Computed properties of Sc2PtGa3 (P3m1)

This crystal was modelled from Sc2CuGa3 (P3m1; itself a constructed crystal) by replacing Cu by Au, then replacing Au by Pt.

How was it computed?
We optimised the atoms and lattice with plane-wave r2SCAN in our DFT code, keeping the symmetry. For comparison we relaxed it with the hybrid HSE06 (our DFT code), PBEsol (our DFT code) and the machine-learned potential PET-MAD-S 1.6.

Computing times, on virtual CPUs of a shared AMD EPYC server
Method | k-points | One run
r2SCAN (our DFT code) | 11×11×6 | 62 s on 1 CPU
PBEsol (our DFT code) | 11×11×6 | 40 s on 1 CPU
r2SCAN+SOC (our DFT code) | 11×11×6 | 96 s on 2 CPUs
OFR2 (VASP) | 11×11×6 | not given
HSE06 (our DFT code) | 9×9×5 | 58 s on 6 CPUs
HISS (our DFT code) | 9×9×5 | 55 s on 6 CPUs
PET-MAD-S 1.6 | n/a | under 1 s on 1 CPU
One run is the wall time to compute the 6-atom cell from scratch, at fixed geometry with those k-points, plus any analysis of its bands, orbitals and charges, which differs between methods.

HSE06 tends to make a metal's bands too wide and its moments too large, so a GGA is often nearer to measurement. The density of states is a broadened average over interpolated bands, and can be 20% or more from the value at the Fermi level itself.

Where are the atoms?
The crystal is trigonal (P3m1). Its primitive cell in fractional coordinates:
a, b, c = 4.282, 4.282, 6.777 Å; α, β, γ = 90°, 90°, 120°
Sc 0 0 0.0038
Sc 0 0 0.471
Pt 0.3333 0.6667 0.1888
Ga 0.3333 0.6667 0.7898
Ga 0.6667 0.3333 0.262
Ga 0.6667 0.3333 0.6816

What is known of its stability?
At 0 K, r2SCAN finds no imaginary vibration at the zone centre.

What does the calculation predict?
Property | r2SCAN | HSE06 | PBEsol | PET-MAD-S 1.6
Formation energy (eV/atom) | −0.891 | −0.915 | −0.835 | −0.899
Volume per atom (Å³) | 17.94 | 18.05 | 17.39 | 18.02
Bulk modulus (GPa) | n/a | 98 | 98 | 92
Density of states at E_F (states/eV per atom) | 0.52 | 0.42 | 0.56 | n/a
Shear modulus (GPa) | n/a | 47 | 47 | 46
Debye temperature from elasticity (K) | n/a | 317 | 312 | 311
Highest phonon at Γ (cm⁻¹) | 241 | 245 | 254 | 245

It has no band gap in r2SCAN. It has none in HSE06 or HISS either.